Relaxed structures: Pmc21 AlGaN2(100) [wurtzite (11-20)] on Pnma SrH2(100)

2 cells of AlGaN2(100) on 2 of SrH2(100), with [011] along [001]; the film is strained by +4.7% and −3.6% in the plane and +0.1% along its normal. The learned potential PET-MAD placed the film on the substrate, for up to three pairs of terminations. DFT then relaxed up to 6 Å on each side of the interface, with the rest of the substrate held and the rest of the film rigid, and the same atoms of each slab alone.

The interface (24 Al, 24 Ga, 48 H, 48 N and 24 Sr atoms), relaxed in r2SCAN+rVV10:
168
Lattice="0 7.2865 0 -7.6627 0 0 0 0 50.4" pbc="T T F"
H -4.786 4.979 6.94
H -0.955 4.979 6.94
H -4.784 0.625 7.214
H -0.952 0.625 7.214
Sr -6.697 6.364 7.81
Sr -2.866 6.364 7.81
Sr -4.786 2.851 8.162
Sr -0.955 2.851 8.162
H -6.704 4.082 8.752
H -2.873 4.082 8.752
H -6.7 1.266 9.398
H -2.869 1.266 9.398
H -4.786 5.961 9.782
H -0.955 5.961 9.782
H -4.786 3.109 10.567
H -0.955 3.109 10.567
Sr -6.702 4.469 11.137
Sr -2.87 4.469 11.137
Sr -4.787 0.79 11.229
Sr -0.956 0.79 11.229
H -6.703 6.769 11.874
H -2.872 6.769 11.874
H -6.705 2.345 12.601
H -2.873 2.345 12.601
H -4.789 4.941 12.939
H -0.958 4.941 12.939
H -4.789 0.518 13.69
H -0.958 0.518 13.69
Sr -6.705 6.466 14.283
Sr -2.873 6.466 14.283
Sr -4.789 2.823 14.416
Sr -0.958 2.823 14.416
H -6.705 4.161 15.008
H -2.873 4.161 15.008
H -6.705 1.298 15.76
H -2.873 1.298 15.76
H -4.789 5.988 16.098
H -0.958 5.988 16.098
H -4.789 3.125 16.85
H -0.958 3.125 16.85
Sr -6.705 4.463 17.442
Sr -2.873 4.463 17.442
Sr -4.789 0.82 17.576
Sr -0.958 0.82 17.576
H -6.705 6.769 18.168
H -2.873 6.769 18.168
H -6.705 2.345 18.92
H -2.873 2.345 18.92
H -4.789 4.941 19.258
H -0.958 4.941 19.258
H -4.784 0.506 20.009
H -0.966 0.508 20.003
Sr -6.708 6.473 20.584
Sr -2.873 6.46 20.606
Sr -4.779 2.815 20.705
Sr -0.958 2.817 20.703
H -6.701 4.165 21.252
H -2.869 4.168 21.333
H -2.875 1.235 22.114
H -6.713 1.265 22.084
H -4.817 5.979 22.485
H -0.918 6.02 22.515
H -4.759 3.108 23.066
H -0.942 3.169 23.06
Sr -6.668 4.43 23.676
Sr -2.856 4.406 23.789
Sr -4.812 0.829 23.911
Sr -0.936 0.912 23.922
H -2.945 6.537 24.656
H -6.626 6.599 24.788
H -6.726 2.234 24.882
H -2.707 2.4 24.883
N -4.851 3.85 26.111
N -0.294 4.451 26.106
N -1.058 0.199 26.273
N -4.228 0.818 26.301
Al -6.588 3.169 26.337
Al -7.394 6.203 26.321
Al -3.566 2.513 26.36
Al -2.81 6.934 26.352
Ga -1.479 4.368 27.691
Ga -4.737 4.955 27.708
Ga -5.368 0.709 27.81
Ga -0.906 1.329 27.794
N -6.787 2.104 27.831
N -2.379 2.674 27.802
N -2.95 5.734 27.765
N -6.231 6.284 27.795
N -4.869 3.839 29.337
N -0.376 4.464 29.337
N -1.045 0.187 29.373
N -4.193 0.819 29.377
Al -3.443 2.539 29.374
Al -6.631 3.151 29.38
Al -7.284 6.171 29.37
Al -2.801 6.769 29.362
Ga -5.348 0.726 30.936
Ga -0.904 1.315 30.935
N -6.785 2.115 30.94
N -2.386 2.652 30.94
Ga -1.516 4.37 30.92
Ga -4.733 4.955 30.921
N -2.954 5.752 30.934
N -6.221 6.29 30.935
N -1.036 0.181 32.504
N -4.199 0.826 32.505
Al -3.445 2.53 32.505
Al -6.636 3.14 32.504
N -4.867 3.824 32.504
N -0.368 4.469 32.505
Al -7.276 6.173 32.505
Al -2.805 6.783 32.504
Ga -5.354 0.725 34.078
Ga -0.903 1.309 34.078
N -6.79 2.117 34.078
N -2.39 2.644 34.078
Ga -1.523 4.369 34.078
Ga -4.735 4.952 34.078
N -2.959 5.761 34.078
N -6.221 6.287 34.078
N -1.036 0.181 35.65
N -4.199 0.826 35.651
Al -3.445 2.53 35.651
Al -6.636 3.14 35.651
N -4.867 3.824 35.65
N -0.368 4.469 35.651
Al -7.276 6.173 35.651
Al -2.805 6.783 35.651
Ga -5.354 0.725 37.224
Ga -0.903 1.309 37.224
N -6.79 2.117 37.224
N -2.39 2.644 37.225
Ga -1.523 4.369 37.224
Ga -4.735 4.952 37.224
N -2.959 5.761 37.224
N -6.221 6.287 37.225
N -1.041 0.183 38.793
N -4.204 0.822 38.795
Al -3.448 2.529 38.793
Al -6.637 3.141 38.792
N -4.873 3.826 38.793
N -0.372 4.465 38.795
Al -7.28 6.172 38.793
Al -2.805 6.784 38.792
Ga -5.364 0.721 40.344
Ga -0.897 1.315 40.346
Ga -1.533 4.364 40.344
Ga -4.728 4.958 40.346
N -6.783 2.126 40.37
N -2.398 2.639 40.367
N -2.952 5.769 40.37
N -6.229 6.282 40.367
N -1.027 0.172 41.945
N -4.21 0.813 41.95
N -4.858 3.816 41.945
N -0.378 4.456 41.95
Al -3.45 2.504 41.971
Al -6.619 3.156 41.969
Al -7.282 6.147 41.971
Al -2.788 6.799 41.969
Ga -5.585 0.702 43.301
Ga -0.862 1.516 43.304
Ga -1.754 4.345 43.301
Ga -4.693 5.159 43.304
N -6.771 2.094 43.479
N -2.337 2.601 43.469
N -2.939 5.737 43.479
N -6.169 6.244 43.469

The strained slab of Pmc21 AlGaN2(100) [wurtzite (11-20)] alone (24 Al, 24 Ga and 48 N atoms), relaxed in r2SCAN+rVV10:
96
Lattice="0 7.2865 0 -7.6627 0 0 0 0 30.72" pbc="T T F"
N -1.025 0.16 6.725
N -4.15 0.778 6.717
N -4.856 3.803 6.725
N -0.319 4.422 6.717
Al -3.657 2.487 6.926
Al -6.58 3.325 6.93
Al -7.489 6.13 6.926
Al -2.749 6.968 6.93
Ga -5.34 0.696 8.237
Ga -0.883 1.313 8.247
Ga -1.508 4.34 8.237
Ga -4.714 4.957 8.247
N -6.772 2.09 8.298
N -2.385 2.641 8.289
N -2.941 5.733 8.298
N -6.216 6.284 8.289
N -1.033 0.188 9.865
N -4.199 0.809 9.862
Al -3.445 2.523 9.884
Al -6.624 3.131 9.884
N -4.864 3.831 9.865
N -0.368 4.452 9.862
Al -7.277 6.166 9.884
Al -2.793 6.774 9.884
Ga -5.343 0.719 11.436
Ga -0.897 1.306 11.439
N -6.78 2.104 11.445
N -2.383 2.642 11.444
Ga -1.512 4.362 11.436
Ga -4.729 4.949 11.439
N -2.949 5.747 11.445
N -6.215 6.285 11.444
N -1.032 0.174 13.012
N -4.195 0.819 13.012
Al -3.441 2.523 13.013
Al -6.633 3.133 13.012
N -4.864 3.818 13.012
N -0.364 4.463 13.012
Al -7.272 6.167 13.013
Al -2.801 6.777 13.012
Ga -5.35 0.718 14.586
Ga -0.9 1.302 14.585
N -6.787 2.11 14.585
N -2.386 2.637 14.586
Ga -1.519 4.362 14.586
Ga -4.731 4.946 14.585
N -2.955 5.754 14.585
N -6.217 6.28 14.586
N -1.032 0.174 16.158
N -4.195 0.819 16.159
Al -3.441 2.523 16.159
Al -6.633 3.133 16.158
N -4.864 3.818 16.158
N -0.364 4.463 16.159
Al -7.272 6.167 16.159
Al -2.801 6.777 16.158
Ga -5.35 0.718 17.732
Ga -0.9 1.302 17.732
N -6.787 2.11 17.732
N -2.386 2.637 17.732
Ga -1.519 4.362 17.732
Ga -4.731 4.946 17.732
N -2.955 5.754 17.732
N -6.217 6.28 17.732
N -1.038 0.176 19.301
N -4.2 0.815 19.302
Al -3.445 2.522 19.3
Al -6.633 3.134 19.3
N -4.869 3.82 19.301
N -0.369 4.458 19.302
Al -7.276 6.165 19.3
Al -2.802 6.777 19.3
Ga -5.36 0.714 20.852
Ga -0.893 1.308 20.854
N -6.779 2.119 20.877
N -2.394 2.632 20.875
Ga -1.529 4.357 20.852
Ga -4.724 4.952 20.854
N -2.948 5.762 20.877
N -6.225 6.275 20.875
N -1.023 0.166 22.453
N -4.206 0.806 22.458
Al -3.447 2.497 22.479
Al -6.615 3.149 22.477
N -4.854 3.809 22.453
N -0.374 4.449 22.458
Al -7.278 6.14 22.479
Al -2.784 6.792 22.477
Ga -5.581 0.695 23.809
Ga -0.858 1.509 23.812
Ga -1.75 4.338 23.809
Ga -4.689 5.152 23.812
N -6.767 2.087 23.987
N -2.334 2.594 23.977
N -2.935 5.73 23.987
N -6.165 6.237 23.977

The interface (24 Al, 24 Ga, 48 H, 48 N and 24 Sr atoms), relaxed in r2SCAN+rVV10:
168
Lattice="0 7.2865 0 -7.6627 0 0 0 0 50.4" pbc="T T F"
H -4.786 4.979 6.947
H -0.955 4.979 6.947
H -4.784 0.625 7.221
H -0.952 0.625 7.221
Sr -6.697 6.364 7.817
Sr -2.866 6.364 7.817
Sr -4.786 2.851 8.168
Sr -0.955 2.851 8.168
H -6.704 4.082 8.759
H -2.873 4.082 8.759
H -6.7 1.266 9.404
H -2.869 1.266 9.404
H -4.786 5.961 9.789
H -0.955 5.961 9.789
H -4.786 3.109 10.574
H -0.955 3.109 10.574
Sr -6.702 4.469 11.144
Sr -2.87 4.469 11.144
Sr -4.787 0.79 11.235
Sr -0.956 0.79 11.235
H -6.703 6.769 11.881
H -2.872 6.769 11.881
H -6.705 2.345 12.607
H -2.873 2.345 12.607
H -4.789 4.941 12.945
H -0.958 4.941 12.945
H -4.789 0.518 13.697
H -0.958 0.518 13.697
Sr -6.705 6.466 14.29
Sr -2.873 6.466 14.29
Sr -4.789 2.823 14.423
Sr -0.958 2.823 14.423
H -6.705 4.161 15.015
H -2.873 4.161 15.015
H -6.705 1.298 15.767
H -2.873 1.298 15.767
H -4.789 5.988 16.105
H -0.958 5.988 16.105
H -4.789 3.125 16.857
H -0.958 3.125 16.857
Sr -6.705 4.463 17.449
Sr -2.873 4.463 17.449
Sr -4.789 0.82 17.582
Sr -0.958 0.82 17.582
H -6.705 6.769 18.175
H -2.873 6.769 18.175
H -6.705 2.345 18.926
H -2.873 2.345 18.926
H -4.789 4.941 19.264
H -0.958 4.941 19.264
H -4.806 0.51 20.006
H -0.963 0.51 20.008
Sr -6.716 6.461 20.623
Sr -2.887 6.475 20.597
Sr -4.792 2.818 20.726
Sr -0.948 2.819 20.727
H -2.873 4.167 21.268
H -6.701 4.173 21.354
H -6.731 1.248 22.095
H -2.908 1.271 22.077
H -4.777 6.015 22.516
H -1.017 5.996 22.478
H -0.933 3.125 23.083
H -4.78 3.165 23.08
Sr -2.836 4.445 23.706
Sr -6.672 4.418 23.838
Sr -1.033 0.85 23.904
Sr -4.829 0.903 23.916
H -6.853 6.588 24.601
H -2.974 2.236 24.845
H -6.657 2.355 24.834
H -2.889 6.627 24.759
N -1.129 3.952 26.095
N -4.339 4.449 26.089
N -4.976 0.297 26.276
N -0.588 0.823 26.309
Ga -7.479 2.543 26.308
Ga -2.891 3.132 26.291
Ga -3.636 6.227 26.274
Ga -6.759 6.93 26.298
Al -5.426 4.353 27.669
Al -0.99 4.958 27.678
N -6.879 5.628 27.702
Al -1.647 0.69 27.795
Al -4.823 1.331 27.781
N -3.057 1.994 27.801
N -6.206 2.663 27.754
N -2.394 6.273 27.753
N -4.979 0.292 29.347
Ga -7.368 2.554 29.333
Ga -2.915 3.157 29.348
N -1.133 3.95 29.298
N -4.416 4.47 29.302
Ga -3.547 6.188 29.335
Ga -6.751 6.767 29.32
N -0.57 0.822 29.353
Al -1.632 0.707 30.909
Al -4.824 1.321 30.906
N -3.057 2.009 30.901
N -6.218 2.647 30.899
Al -5.462 4.353 30.888
Al -0.988 4.96 30.887
N -6.888 5.646 30.891
N -2.39 6.283 30.897
N -4.976 0.299 32.47
N -0.575 0.825 32.47
Ga -7.371 2.55 32.47
Ga -2.92 3.134 32.47
N -1.144 3.942 32.47
N -4.407 4.469 32.47
Ga -3.539 6.193 32.47
Ga -6.752 6.777 32.47
Al -1.631 0.711 34.044
Al -4.822 1.321 34.043
N -3.053 2.006 34.042
N -6.216 2.651 34.043
Al -5.462 4.355 34.044
Al -0.991 4.965 34.043
N -6.884 5.649 34.042
N -2.385 6.294 34.043
N -4.976 0.299 35.616
N -0.575 0.825 35.617
Ga -7.371 2.55 35.617
Ga -2.92 3.134 35.616
N -1.144 3.942 35.616
N -4.407 4.469 35.617
Ga -3.539 6.193 35.617
Ga -6.752 6.777 35.616
Al -1.631 0.711 37.19
Al -4.822 1.321 37.189
N -3.053 2.006 37.189
N -6.216 2.651 37.19
Al -5.462 4.355 37.19
Al -0.991 4.965 37.189
N -6.884 5.649 37.189
N -2.385 6.294 37.19
N -4.967 0.29 38.755
N -0.57 0.828 38.757
Ga -7.367 2.548 38.76
Ga -2.916 3.137 38.758
N -1.136 3.933 38.755
N -4.402 4.471 38.757
Ga -3.535 6.191 38.76
Ga -6.747 6.781 38.758
Al -1.635 0.712 40.309
Al -4.814 1.319 40.311
N -3.054 2.02 40.332
N -6.22 2.641 40.333
Al -5.466 4.355 40.309
Al -0.983 4.962 40.311
N -6.886 5.663 40.332
N -2.388 6.285 40.333
N -4.962 0.271 41.898
N -0.569 0.831 41.906
Ga -2.903 3.144 41.947
N -1.131 3.915 41.898
N -4.4 4.474 41.906
Ga -6.735 6.787 41.947
Ga -7.359 2.528 41.955
Ga -3.527 6.171 41.955
Al -1.843 0.673 43.258
Al -4.767 1.509 43.256
Al -5.675 4.316 43.258
Al -0.935 5.152 43.256
N -3.043 1.985 43.463
N -6.162 2.607 43.468
N -6.874 5.628 43.463
N -2.33 6.25 43.468

The strained slab of Pmc21 AlGaN2(100) [wurtzite (11-20)] alone (24 Al, 24 Ga and 48 N atoms), relaxed in r2SCAN+rVV10:
96
Lattice="0 7.2865 0 -7.6627 0 0 0 0 30.72" pbc="T T F"
N -4.966 0.256 6.731
N -0.522 0.78 6.737
N -1.135 3.899 6.731
N -4.354 4.423 6.737
Ga -7.593 2.52 6.895
Ga -2.888 3.322 6.894
Ga -3.762 6.163 6.895
Ga -6.719 6.965 6.894
Al -1.635 0.679 8.231
Al -4.809 1.32 8.236
Al -5.467 4.322 8.231
Al -0.978 4.963 8.236
N -3.049 1.981 8.261
N -6.221 2.627 8.255
N -6.88 5.624 8.261
N -2.39 6.271 8.255
N -4.973 0.296 9.845
N -0.587 0.811 9.846
N -1.142 3.939 9.845
N -4.418 4.455 9.846
Ga -7.38 2.537 9.855
Ga -2.918 3.13 9.855
Ga -3.549 6.18 9.855
Ga -6.75 6.773 9.855
Al -1.636 0.698 11.414
Al -4.824 1.31 11.415
N -3.06 1.996 11.417
N -6.224 2.633 11.417
Al -5.467 4.341 11.414
Al -0.993 4.954 11.415
N -6.891 5.639 11.417
N -2.393 6.276 11.417
N -4.98 0.288 12.988
N -0.579 0.815 12.989
Ga -7.375 2.54 12.988
Ga -2.924 3.123 12.988
N -1.148 3.932 12.988
N -4.411 4.458 12.989
Ga -3.543 6.183 12.988
Ga -6.756 6.767 12.988
Al -1.635 0.701 14.562
Al -4.826 1.311 14.561
N -3.057 1.996 14.561
N -6.22 2.64 14.562
Al -5.466 4.345 14.562
Al -0.995 4.955 14.561
N -6.888 5.639 14.561
N -2.389 6.284 14.562
N -4.98 0.288 16.134
N -0.579 0.815 16.135
Ga -7.375 2.54 16.135
Ga -2.924 3.123 16.134
N -1.148 3.932 16.134
N -4.411 4.458 16.135
Ga -3.543 6.183 16.135
Ga -6.756 6.767 16.134
Al -1.635 0.701 17.708
Al -4.826 1.311 17.707
N -3.057 1.996 17.707
N -6.22 2.64 17.708
Al -5.466 4.345 17.708
Al -0.995 4.955 17.707
N -6.888 5.639 17.707
N -2.389 6.284 17.708
N -4.971 0.28 19.274
N -0.574 0.818 19.275
Ga -7.371 2.538 19.278
Ga -2.92 3.127 19.276
N -1.14 3.923 19.274
N -4.405 4.461 19.275
Ga -3.539 6.181 19.278
Ga -6.751 6.77 19.276
Al -1.639 0.701 20.828
Al -4.818 1.309 20.829
Al -5.47 4.345 20.828
Al -0.987 4.952 20.829
N -3.058 2.01 20.85
N -6.223 2.631 20.852
N -6.89 5.653 20.85
N -2.392 6.275 20.852
N -4.966 0.261 22.416
N -0.573 0.821 22.424
N -1.135 3.904 22.416
N -4.404 4.464 22.424
Ga -7.363 2.518 22.473
Ga -2.907 3.133 22.465
Ga -3.531 6.161 22.473
Ga -6.739 6.777 22.465
Al -1.847 0.663 23.776
Al -4.771 1.498 23.774
Al -5.679 4.306 23.776
Al -0.939 5.142 23.774
N -3.047 1.975 23.981
N -6.166 2.597 23.986
N -6.878 5.618 23.981
N -2.334 6.24 23.986
